Relaxed structures from a DFT study of Si on Ga's site in GaN (P63mc)

They can include metastable forms, forms that only their symmetry keeps from distorting, and reference structures, such as a clean host or a free molecule. Many lattices were held, and may come from another functional. Learned potentials proposed many of the starting structures, and made any amorphous part.

A supercell with the defect (35 Ga, 36 N and 1 Si atoms, charge +1), relaxed in r2SCAN:
72
Lattice="-7.9599 2.7574 5.1846 7.9599 -2.7574 5.1846 4.7759 8.2721 5.1846" pbc="T T T"
N 0.01 1.833 1.924
Ga -1.58 0.919 2.591
Ga 1.595 0.92 2.576
N 6.37 -1.841 4.544
N 1.593 0.919 4.524
N -3.187 3.674 4.544
N -1.577 0.925 4.555
N 4.763 0.925 4.557
N -0.002 3.662 4.554
N 3.181 3.666 4.555
Ga 4.777 -0.92 5.183
Ga -3.175 1.837 5.19
Ga 0.019 1.827 5.181
Ga 3.165 1.83 5.182
Ga 6.362 1.84 5.186
Ga -1.592 4.591 5.185
Ga 1.587 4.599 5.179
Ga 4.775 4.589 5.184
Ga 3.18 7.349 5.192
N 4.781 -0.921 7.136
N -3.153 1.836 7.144
N 6.34 1.833 7.141
N -4.778 4.594 7.111
N -1.58 4.574 7.141
N 1.583 4.603 7.134
N 4.759 4.574 7.14
N 7.954 4.598 7.141
N -0.015 7.38 7.138
N 3.186 7.352 7.144
N 6.373 7.357 7.111
N 0.138 1.76 7.19
N 3.046 1.763 7.19
Ga -1.575 0.9 7.785
Si 1.593 0.921 7.778
Ga 4.762 0.904 7.785
Ga 7.951 0.913 7.774
Ga -3.186 3.678 7.779
Ga 0.018 3.676 7.786
Ga 3.159 3.682 7.785
Ga 6.364 3.674 7.782
Ga 9.547 3.679 7.779
Ga -4.777 6.437 7.775
Ga -1.588 6.43 7.78
Ga 1.584 6.448 7.777
Ga 4.78 6.428 7.774
Ga 7.967 6.438 7.775
Ga 0.01 9.211 7.786
N 1.592 0.919 9.564
N -0.001 3.677 9.73
N 3.18 3.681 9.73
N 6.368 3.672 9.734
N 9.549 3.68 9.733
N -1.591 6.433 9.731
N 1.591 6.438 9.73
N 4.79 6.439 9.739
N 7.952 6.444 9.738
N -3.185 9.191 9.73
N 0.006 9.197 9.731
Ga -0.006 1.841 10.346
Ga 3.19 1.844 10.346
Ga -1.591 10.102 10.346
Ga 1.588 4.602 10.376
Ga 4.78 4.596 10.37
Ga 7.955 4.599 10.367
Ga -0.002 7.353 10.372
Ga 3.184 7.35 10.364
Ga 6.37 7.372 10.365
N 1.584 4.595 12.329
N 4.786 4.612 12.326
N 3.185 7.35 12.318
N 6.369 7.511 12.375
Ga 4.769 6.449 12.97

A supercell with the defect (35 Ga, 36 N and 1 Si atoms, charge +1), relaxed in HSE06:
72
Lattice="-7.9599 2.7574 5.1846 7.9599 -2.7574 5.1846 4.7759 8.2721 5.1846" pbc="T T T"
N 0.01 1.833 1.924
Ga -1.58 0.918 2.59
Ga 1.595 0.92 2.574
N 6.37 -1.841 4.544
N 1.593 0.919 4.523
N -3.187 3.674 4.545
N -1.577 0.925 4.556
N 4.763 0.925 4.557
N -0.002 3.662 4.554
N 3.181 3.666 4.555
Ga 4.776 -0.919 5.182
Ga -3.175 1.837 5.19
Ga 0.02 1.827 5.179
Ga 3.164 1.829 5.179
Ga 6.361 1.84 5.185
Ga -1.591 4.592 5.185
Ga 1.588 4.598 5.179
Ga 4.775 4.588 5.184
Ga 3.18 7.349 5.192
N 4.781 -0.921 7.137
N -3.153 1.836 7.145
N 6.34 1.833 7.142
N -4.777 4.594 7.111
N -1.579 4.575 7.142
N 1.584 4.603 7.135
N 4.758 4.574 7.141
N 7.954 4.598 7.142
N -0.015 7.38 7.139
N 3.186 7.352 7.145
N 6.373 7.357 7.111
N 0.137 1.761 7.19
N 3.047 1.763 7.19
Ga -1.577 0.898 7.785
Si 1.593 0.92 7.776
Ga 4.763 0.902 7.785
Ga 7.951 0.913 7.773
Ga -3.184 3.678 7.778
Ga 0.019 3.678 7.787
Ga 3.158 3.683 7.786
Ga 6.364 3.674 7.782
Ga 9.546 3.678 7.779
Ga -4.777 6.437 7.774
Ga -1.588 6.431 7.78
Ga 1.585 6.448 7.778
Ga 4.78 6.429 7.773
Ga 7.967 6.438 7.774
Ga 0.012 9.211 7.787
N 1.592 0.919 9.566
N -0.001 3.677 9.731
N 3.18 3.681 9.731
N 6.368 3.672 9.735
N 9.549 3.68 9.734
N -1.591 6.433 9.732
N 1.591 6.438 9.731
N 4.79 6.44 9.739
N 7.952 6.444 9.739
N -3.185 9.191 9.731
N 0.007 9.196 9.731
Ga -0.008 1.842 10.344
Ga 3.191 1.845 10.344
Ga -1.59 10.1 10.344
Ga 1.588 4.602 10.376
Ga 4.78 4.597 10.369
Ga 7.955 4.599 10.367
Ga -0.002 7.352 10.372
Ga 3.184 7.35 10.364
Ga 6.369 7.373 10.363
N 1.584 4.595 12.33
N 4.786 4.613 12.327
N 3.185 7.35 12.319
N 6.369 7.51 12.374
Ga 4.768 6.449 12.97

A supercell with the defect (35 Ga, 36 N and 1 Si atoms, charge +1), relaxed in PBEsol:
72
Lattice="-7.9599 2.7574 5.1846 7.9599 -2.7574 5.1846 4.7759 8.2721 5.1846" pbc="T T T"
N 0.009 1.833 1.925
Ga -1.58 0.919 2.591
Ga 1.595 0.92 2.576
N 6.37 -1.841 4.544
N 1.593 0.92 4.524
N -3.187 3.674 4.544
N -1.578 0.924 4.555
N 4.763 0.925 4.556
N -0.002 3.663 4.553
N 3.181 3.667 4.554
Ga 4.776 -0.92 5.182
Ga -3.175 1.837 5.19
Ga 0.018 1.828 5.18
Ga 3.166 1.83 5.18
Ga 6.361 1.84 5.186
Ga -1.592 4.592 5.185
Ga 1.587 4.598 5.179
Ga 4.775 4.588 5.184
Ga 3.18 7.349 5.192
N 4.781 -0.921 7.136
N -3.154 1.836 7.144
N 6.341 1.833 7.141
N -4.777 4.595 7.111
N -1.58 4.575 7.141
N 1.584 4.603 7.133
N 4.76 4.575 7.14
N 7.955 4.598 7.141
N -0.015 7.379 7.138
N 3.186 7.352 7.144
N 6.373 7.357 7.112
N 0.131 1.764 7.187
N 3.053 1.767 7.187
Ga -1.577 0.899 7.785
Si 1.593 0.921 7.777
Ga 4.765 0.904 7.785
Ga 7.951 0.914 7.774
Ga -3.185 3.678 7.779
Ga 0.017 3.678 7.787
Ga 3.16 3.684 7.786
Ga 6.365 3.674 7.782
Ga 9.547 3.678 7.78
Ga -4.777 6.438 7.775
Ga -1.587 6.43 7.78
Ga 1.585 6.448 7.778
Ga 4.78 6.429 7.774
Ga 7.967 6.438 7.775
Ga 0.012 9.209 7.787
N 1.592 0.919 9.572
N -0.002 3.677 9.73
N 3.18 3.681 9.73
N 6.368 3.672 9.734
N 9.549 3.68 9.733
N -1.591 6.433 9.731
N 1.591 6.437 9.73
N 4.789 6.439 9.738
N 7.953 6.444 9.738
N -3.185 9.191 9.73
N 0.007 9.196 9.731
Ga -0.008 1.842 10.347
Ga 3.191 1.845 10.347
Ga -1.59 10.1 10.347
Ga 1.588 4.602 10.377
Ga 4.78 4.596 10.37
Ga 7.955 4.598 10.368
Ga 3.184 7.35 10.364
Ga -0.002 7.352 10.373
Ga 6.369 7.372 10.363
N 1.584 4.595 12.329
N 4.786 4.611 12.326
N 3.185 7.35 12.318
N 6.37 7.503 12.371
Ga 4.768 6.447 12.97

A supercell with the defect (35 Ga, 36 N and 1 Si atoms, charge +1), relaxed in RPBE:
72
Lattice="-7.9599 2.7574 5.1846 7.9599 -2.7574 5.1846 4.7759 8.2721 5.1846" pbc="T T T"
N 0.01 1.833 1.924
Ga -1.58 0.919 2.592
Ga 1.596 0.92 2.576
N 6.37 -1.842 4.543
N 1.593 0.919 4.523
N -3.188 3.674 4.544
N -1.577 0.925 4.556
N 4.762 0.925 4.557
N -0.002 3.662 4.554
N 3.181 3.666 4.555
Ga 4.777 -0.92 5.182
Ga -3.175 1.837 5.19
Ga 0.019 1.827 5.183
Ga 3.165 1.83 5.183
Ga 6.361 1.84 5.186
Ga -1.592 4.591 5.185
Ga 1.587 4.599 5.178
Ga 4.776 4.589 5.184
Ga 3.18 7.349 5.193
N 4.781 -0.921 7.136
N -3.152 1.837 7.145
N 6.339 1.833 7.141
N -4.777 4.595 7.11
N -1.58 4.574 7.142
N 1.583 4.604 7.133
N 4.759 4.573 7.14
N 7.954 4.599 7.142
N -0.016 7.381 7.138
N 3.186 7.351 7.145
N 6.374 7.358 7.11
N 0.138 1.76 7.19
N 3.046 1.764 7.19
Ga -1.574 0.899 7.784
Si 1.593 0.921 7.777
Ga 4.762 0.904 7.785
Ga 7.95 0.913 7.774
Ga -3.186 3.678 7.78
Ga 0.018 3.675 7.786
Ga 3.159 3.682 7.785
Ga 6.365 3.674 7.782
Ga 9.547 3.679 7.779
Ga -4.776 6.437 7.775
Ga -1.587 6.429 7.78
Ga 1.583 6.449 7.777
Ga 4.781 6.428 7.774
Ga 7.968 6.439 7.775
Ga 0.01 9.211 7.786
N 1.592 0.919 9.564
N -0.002 3.677 9.73
N 3.179 3.681 9.73
N 6.368 3.671 9.734
N 9.549 3.681 9.732
N -1.591 6.433 9.731
N 1.59 6.437 9.729
N 4.79 6.439 9.739
N 7.952 6.444 9.739
N -3.184 9.191 9.73
N 0.007 9.196 9.731
Ga -0.006 1.841 10.345
Ga 3.189 1.844 10.345
Ga -1.59 10.102 10.346
Ga 1.587 4.602 10.377
Ga 4.78 4.595 10.37
Ga 7.954 4.598 10.367
Ga 3.184 7.35 10.363
Ga -0.002 7.353 10.373
Ga 6.369 7.372 10.366
N 1.583 4.595 12.33
N 4.787 4.612 12.326
N 3.185 7.349 12.316
N 6.37 7.511 12.374
Ga 4.77 6.449 12.97
